Relaxed structures from a DFT study of the aqueous cleavage of the Si-Cl bond of Si(OH)3-Cl by water; 3 further explicit waters

They can include metastable forms and fragments. Learned potentials proposed many of the starting structures.

The reactants' complex (1 Cl, 11 H, 7 O and 1 Si atoms, singlet), relaxed in B3LYP-D4 in a continuum of water:
20
pbc="F F F"
O 0.163 -1.545 1.897
Si 0.743 -0.69 0.66
O 2.177 -0.087 1.105
O -0.336 0.444 0.191
Cl 1.033 -1.946 -0.992
O -2.302 -2.491 1.655
O 3.131 1.69 -0.642
O -3.007 -0.363 0.081
O 0.583 2.093 -1.737
H -0.749 -1.956 1.825
H 2.614 0.559 0.479
H -2.105 0.03 0.091
H -0.075 1.066 -0.539
H -2.349 -3.303 1.127
H 2.312 1.905 -1.144
H 3.739 1.312 -1.296
H -2.677 -1.78 1.076
H -3.569 0.284 0.534
H 0.434 1.778 -2.644
H 0.241 3.001 -1.725

The products' complex (1 Cl, 11 H, 7 O and 1 Si atoms, singlet), relaxed in B3LYP-D4 in a continuum of water:
20
pbc="F F F"
O -0.686 -1.144 -1.934
Si 0.529 -0.064 -1.954
O 1.875 -0.541 -1.175
O 0.086 1.359 -1.215
Cl -1.339 -2.287 0.872
O -2.13 0.5 2.018
O 1.356 -0.865 1.52
O 0.837 0.152 -3.539
O 0.149 1.429 1.434
H -0.945 -1.531 -1.059
H 1.833 -0.688 -0.201
H -0.712 1.81 -1.534
H -0.82 1.132 1.691
H -2.857 0.889 1.506
H 1.929 -1.213 2.221
H 0.568 -1.463 1.466
H -2.014 -0.417 1.659
H 1.48 0.822 -3.813
H 0.142 1.516 0.43
H 0.717 0.604 1.607

An intermediate (1 Cl, 11 H, 7 O and 1 Si atoms, singlet), relaxed in B3LYP-D4 in a continuum of water:
20
pbc="F F F"
O 1.343 0.239 0.603
Si 0.527 -1.118 1.107
O 0.771 -2.538 0.308
O -0.445 -1.014 2.432
Cl 2.405 -1.643 2.554
O -0.318 -0.408 -2.452
O -1.909 1.591 0.324
O 0.314 2.001 -1.262
O -0.876 -0.759 0.045
H 2.209 0.376 1.016
H 1.538 -3.046 0.608
H 0.008 -1.133 3.28
H -1.089 -0.408 -3.041
H -0.092 0.54 -2.308
H -1.249 1.996 -0.285
H -2.769 1.699 -0.112
H 0.826 1.485 -0.595
H 0.861 2.766 -1.494
H -1.368 0.117 0.228
H -0.69 -0.743 -0.958
